Relaxed structures from a DFT study of these cases:
- Ni in place of one Pt atom 1.0 Å below the Si-terminated PtSi(011) surface; axes b < a < c
- Ni in place of one Pt atom 4.0 Å below the Si-terminated PtSi(011) surface; axes b < a < c

They can include metastable forms, forms that only their symmetry keeps from distorting, and reference structures, such as a clean host or a free molecule. Many lattices were held, and may come from another functional. Learned potentials proposed many of the starting structures, and made any amorphous part.

A slab (1 Ni, 31 Pt and 32 Si atoms), relaxed in rev-vdW-DF2 with the first 20 atoms held:
64
Lattice="8.9815 0 0 -1.863 8.7861 0 0 0 24.9" pbc="T T F"
Si 0.197 2.176 5.5
Si 5.962 3.749 5.5
Si 3.756 6.569 5.5
Si 0.54 8.143 5.5
Pt 2.426 1.629 6.359
Pt 6.959 1.682 6.359
Pt 5.985 6.022 6.359
Pt 1.537 6.075 6.359
Pt -0.69 4.241 6.709
Pt 3.758 4.189 6.709
Pt -1.664 8.582 6.709
Pt 2.869 8.634 6.709
Si 4.755 2.121 7.567
Si 1.539 3.695 7.567
Si -0.667 6.514 7.567
Si 5.098 8.088 7.567
Si 1.659 0.991 8.597
Si 7.425 2.565 8.597
Si 5.218 5.384 8.597
Si 2.002 6.958 8.597
Pt 3.862 0.47 9.51
Pt 8.393 0.517 9.514
Pt 2.975 4.909 9.516
Pt 7.422 4.863 9.511
Pt 5.196 3.044 9.808
Pt 0.721 3.074 9.794
Pt -0.228 7.438 9.796
Pt 4.284 7.472 9.798
Si 2.97 2.558 10.629
Si 0.744 5.348 10.627
Si 6.53 6.954 10.63
Si 6.169 0.958 10.654
Si -0.142 1.426 11.731
Si 6.614 4.235 11.732
Si 3.416 5.822 11.735
Si 1.202 8.633 11.731
Pt -0.152 3.706 12.612
Pt 4.402 3.76 12.636
Pt 3.416 8.107 12.617
Pt -1.019 8.154 12.616
Pt 2.153 1.921 12.81
Pt 1.2 6.275 12.812
Pt 5.71 6.32 12.807
Pt 6.641 1.868 12.862
Si 4.398 1.449 13.716
Si 2.106 4.17 13.723
Si -1.027 5.837 13.712
Si 5.715 8.571 13.77
Si 7.952 3.117 14.925
Si 4.747 4.728 14.935
Si 2.512 7.552 14.912
Si 1.095 0.353 14.953
Pt 5.719 2.571 15.612
Pt 1.222 2.667 15.61
Pt 0.245 7.003 15.585
Pt 4.813 7.113 15.582
Ni 7.887 0.839 15.735
Pt 3.413 0.871 15.791
Pt 2.49 5.236 15.801
Pt 6.989 5.265 15.799
Si 5.719 0.359 16.674
Si 6.976 7.628 16.701
Si 3.464 3.147 16.783
Si 0.243 4.736 16.752

A slab (1 Ni, 31 Pt and 32 Si atoms), relaxed in rev-vdW-DF2 with the first 20 atoms held:
64
Lattice="8.9815 0 0 -1.863 8.7861 0 0 0 24.9" pbc="T T F"
Si 0.197 2.176 5.5
Si 5.962 3.749 5.5
Si 3.756 6.569 5.5
Si 0.54 8.143 5.5
Pt 2.426 1.629 6.359
Pt 6.959 1.682 6.359
Pt 5.985 6.022 6.359
Pt 1.537 6.075 6.359
Pt -0.69 4.241 6.709
Pt 3.758 4.189 6.709
Pt -1.664 8.582 6.709
Pt 2.869 8.634 6.709
Si 4.755 2.121 7.567
Si 1.539 3.695 7.567
Si -0.667 6.514 7.567
Si 5.098 8.088 7.567
Si 1.659 0.991 8.597
Si 7.425 2.565 8.597
Si 5.218 5.384 8.597
Si 2.002 6.958 8.597
Pt 3.87 0.454 9.509
Pt 8.379 0.513 9.485
Pt 2.97 4.919 9.508
Pt 7.419 4.855 9.51
Pt 0.722 3.069 9.792
Pt 5.19 3.057 9.794
Pt -0.251 7.431 9.787
Pt 4.31 7.455 9.836
Si 6.163 0.964 10.619
Si 2.971 2.555 10.617
Si 0.747 5.351 10.614
Si 6.528 6.923 10.719
Si -0.168 1.451 11.701
Si 3.439 5.844 11.73
Si 1.2 8.628 11.725
Si 6.586 4.365 11.769
Pt -0.16 3.718 12.578
Pt 4.392 3.815 12.607
Pt 3.441 8.073 12.635
Pt -1.081 8.159 12.57
Pt 2.156 1.917 12.801
Pt 6.611 1.897 12.799
Pt 1.172 6.291 12.798
Ni 5.686 6.315 12.8
Si -1.108 5.89 13.627
Si 4.401 1.468 13.698
Si 2.087 4.184 13.695
Si 5.673 8.518 13.655
Si 1.182 0.354 14.873
Si 7.953 3.16 14.872
Si 4.741 4.751 14.858
Si 2.519 7.55 14.906
Pt 4.82 7.076 15.519
Pt 5.674 2.622 15.586
Pt 1.247 2.687 15.59
Pt 0.246 7.008 15.573
Pt 7.904 0.85 15.741
Pt 6.993 5.267 15.729
Pt 3.435 0.871 15.779
Pt 2.482 5.243 15.781
Si 5.687 0.343 16.732
Si 3.476 3.171 16.741
Si 0.24 4.738 16.727
Si 7.019 7.557 16.724
